Relaxed structures: I41/amd Sn(110) on P-6m2 WN(10-10)

5 cells of Sn(110) on 8 of WN(10-10), with [1-10] along [1-213]; the film is strained by +2.0% and −1.9% in the plane and +0.3% along its normal. The learned potential PET-MAD placed the film on the substrate, for up to three pairs of terminations. DFT then relaxed up to 6 Å on each side of the interface, with the rest of the substrate held and the rest of the film rigid, and the same atoms of each slab alone.

The interface (N40Sn30W40), relaxed in r2SCAN+rVV10:
110
Lattice="-5.6898 5.7755 0 -8.5346 -2.8878 0 0 0 36" pbc="T T F"
W -8.534 -0.002 6.567
W -5.689 -0.002 6.567
W -2.845 -0.002 6.567
W -11.379 2.885 6.567
W -8.534 2.885 6.567
W -5.689 2.885 6.567
W -2.845 2.885 6.567
W -5.689 5.773 6.567
N -7.111 -1.446 7.278
N -9.956 1.442 7.278
N -7.111 1.442 7.278
N -4.267 1.442 7.278
N -1.422 1.442 7.278
N -9.956 4.33 7.278
N -7.111 4.33 7.278
N -4.266 4.33 7.278
W -9.959 -0.001 8.933
W -7.114 -0.001 8.933
W -4.269 -0.002 8.933
W -1.424 -0.001 8.933
W -12.804 2.886 8.933
W -9.959 2.886 8.933
W -7.114 2.886 8.933
W -4.269 2.886 8.933
N -8.535 -1.442 9.777
N -5.69 -1.442 9.777
N -11.38 1.445 9.777
N -8.535 1.445 9.777
N -5.69 1.445 9.777
N -2.845 1.445 9.777
N -8.535 4.333 9.777
N -5.69 4.333 9.777
W -8.535 0 11.411
W -5.69 0 11.411
W -2.845 0 11.411
W 0 0 11.411
W -11.38 2.888 11.411
W -8.535 2.888 11.411
W -5.69 2.888 11.411
W -2.845 2.888 11.411
N -7.112 -1.444 12.232
N -4.267 -1.444 12.232
N -9.957 1.444 12.232
N -7.112 1.444 12.232
N -4.267 1.444 12.232
N -1.422 1.444 12.232
N -7.112 4.332 12.232
N -4.267 4.332 12.232
W -9.956 -0.001 13.899
W -7.128 -0.004 13.893
W -4.272 0.001 13.887
W -1.431 -0.006 13.885
W -12.803 2.889 13.878
W -9.949 2.895 13.881
W -7.107 2.886 13.882
W -4.259 2.892 13.897
N -5.692 -1.447 14.642
N -8.536 1.463 14.65
N -5.694 4.332 14.646
N -8.542 -1.475 14.656
N -5.69 1.435 14.674
N -2.844 1.433 14.657
N -11.375 1.471 14.668
N -8.534 4.334 14.659
W -11.377 0.007 16.303
W -8.534 -0.003 16.284
W -5.672 -0.014 16.345
W -2.844 0.02 16.332
W -8.544 2.885 16.315
W -5.711 2.885 16.313
W -11.4 2.907 16.353
W -5.674 5.757 16.353
N -7.121 -1.443 17.023
N -4.252 -1.429 17.038
N -4.279 4.319 17.035
N -9.945 -1.418 17.088
N -9.952 1.431 17.079
N -7.127 1.442 17.087
N -4.263 1.466 17.085
N -7.134 4.301 17.07
Sn -8.863 -1.95 19.2
Sn -6.678 0.325 19.231
Sn -10.654 2.219 19.21
Sn -4.257 2.741 19.181
Sn -8.383 4.44 19.155
Sn -2.62 1.264 21.249
Sn -6.612 2.966 21.172
Sn -8.967 0.756 21.273
Sn -4.945 -1.007 21.385
Sn -12.941 2.402 21.427
Sn -7.629 -1.04 23.341
Sn -11.601 0.596 23.335
Sn -5.347 1.265 23.345
Sn -9.311 2.963 23.323
Sn -7.077 5.229 23.301
Sn -9.667 -0.321 25.41
Sn -3.408 0.256 25.41
Sn -7.391 1.989 25.41
Sn -11.374 3.722 25.41
Sn -5.115 4.299 25.41
Sn -8.821 -2.349 27.528
Sn -6.545 -0.039 27.528
Sn -10.528 1.694 27.528
Sn -4.269 2.271 27.528
Sn -8.252 4.004 27.528
Sn -4.553 -0.9 29.548
Sn -8.536 0.832 29.548
Sn -2.277 1.41 29.548
Sn -12.519 2.565 29.548
Sn -6.26 3.142 29.548

The strained slab of I41/amd Sn(110) alone (Sn30), relaxed in r2SCAN+rVV10:
30
Lattice="-5.6898 5.7755 0 -8.5346 -2.8878 0 0 0 24" pbc="T T F"
Sn -8.8 -1.84 6.83
Sn -6.526 0.469 6.829
Sn -10.507 2.201 6.83
Sn -4.248 2.781 6.828
Sn -8.233 4.514 6.829
Sn -4.861 -1.05 8.758
Sn -8.843 0.683 8.76
Sn -2.585 1.262 8.759
Sn -12.826 2.416 8.759
Sn -6.567 2.994 8.757
Sn -7.59 -0.965 10.985
Sn -1.332 -0.388 10.985
Sn -11.573 0.767 10.986
Sn -5.314 1.345 10.985
Sn -9.297 3.078 10.985
Sn -9.796 -0.564 12.999
Sn -3.537 0.014 12.999
Sn -7.52 1.746 12.999
Sn -11.503 3.479 12.999
Sn -5.244 4.057 12.999
Sn -6.674 -0.282 15.116
Sn -0.415 0.296 15.116
Sn -10.657 1.451 15.116
Sn -4.398 2.029 15.116
Sn -8.381 3.761 15.116
Sn -4.682 -1.143 17.137
Sn -8.665 0.589 17.137
Sn -2.406 1.167 17.137
Sn -12.648 2.322 17.137
Sn -6.389 2.9 17.137
